Relaxed structures: AgMnTiS4

One point defect at a time was put into AgMnTiS4: Ti-on-Mn antisite; S-on-Ag antisite; Mn interstitial. The perfect cell has 28 atoms. Its lattice was held, and the atoms relaxed.

A neutral Ti-on-Mn antisite in AgMnTiS4 (Imma), 28-atom cell, spin-polarized, relaxed in PBEsol:
{"group": "P2/m", "cell": {"a": 7.198, "b": 7.052, "c": 10.07, "beta": 90.0}, "sites": [["Ag", "2m", 0.2398, 0, 0.6181], ["Ag", "2n", 0.2449, 0.5, 0.868], ["Mn", "1a", 0, 0, 0], ["Mn", "1f", 0, 0.5, 0.5], ["Mn", "1h", 0.5, 0.5, 0.5], ["S", "2m", 0.0248, 0, 0.2368], ["S", "2m", 0.4863, 0, 0.2431], ["S", "2n", 0.025, 0.5, 0.2678], ["S", "2n", 0.4817, 0.5, 0.2661], ["S", "4o", 0.2472, 0.2267, 0.0097], ["S", "4o", 0.2477, 0.286, 0.4896], ["Ti", "1d", 0.5, 0, 0], ["Ti", "4o", 0.2545, 0.248, 0.2468]]}

A neutral S-on-Ag antisite in AgMnTiS4 (Imma), 28-atom cell, spin-polarized, relaxed in PBEsol:
28
Lattice="-7.052 0 0 0 -7.1979 -0.0002 0 0.0003 10.0701" pbc="T T T"
Mn 0 -7.183 0.119
Mn 0 -3.403 0.126
S -5.447 -1.714 0.137
S -1.606 -1.714 0.137
S -5.73 -5.242 0.249
S -1.322 -5.242 0.249
S 0 -3.335 2.493
Ti -5.202 -1.74 2.521
Ti -1.85 -1.74 2.521
S 0 -0.133 2.472
S -3.526 -0.033 2.53
S -3.526 -3.478 2.602
Ag 0 -5.334 3.873
Mn -3.526 -7.196 4.841
Mn -3.526 -3.609 4.947
S -5.075 -1.781 4.945
S -1.977 -1.781 4.945
S -5.03 -5.42 5.21
S -2.022 -5.42 5.21
Ag 0 -1.837 6.414
S -3.526 -7.124 7.12
S -3.526 -3.759 7.315
S 0 -7.03 7.843
Ti -5.134 -5.467 7.946
Ti -1.918 -5.467 7.946
S 0 -3.792 7.885
Ag -3.526 -1.816 8.698
S -3.526 -6.175 9.544

A neutral Mn interstitial in AgMnTiS4 (Imma), 28-atom cell, spin-polarized, relaxed in PBEsol:
29
Lattice="-7.052 0 0 0 -7.1979 -0.0002 0 0.0003 10.0701" pbc="T T T"
Mn -7.009 -3.599 0
Mn -7.02 0 0
S -5.483 -1.831 0.108
S -1.509 -1.846 0.092
Ag -3.501 -5.517 1.234
S -7.037 -0.316 2.301
Ti -5.253 -1.944 2.494
Ti -1.803 -1.907 2.459
S -7.045 -3.551 2.615
S -3.52 -3.562 2.648
S -3.526 -0.236 2.658
Ag -0.12 -5.755 3.749
S -1.998 -1.819 4.903
Mn -6.45 -3.599 5.035
Mn -3.577 -3.599 5.035
S -5.082 -1.745 4.959
Mn -3.459 0 5.035
S -5.082 -5.453 5.111
S -1.998 -5.378 5.167
Ag -0.12 -1.443 6.321
S -3.526 -6.962 7.412
S -3.52 -3.636 7.422
S -7.045 -3.646 7.455
Ti -5.253 -5.253 7.576
Ti -1.803 -5.291 7.611
S -7.037 -6.882 7.769
Ag -3.501 -1.68 8.836
S -5.483 -5.367 9.962
S -1.509 -5.352 9.978
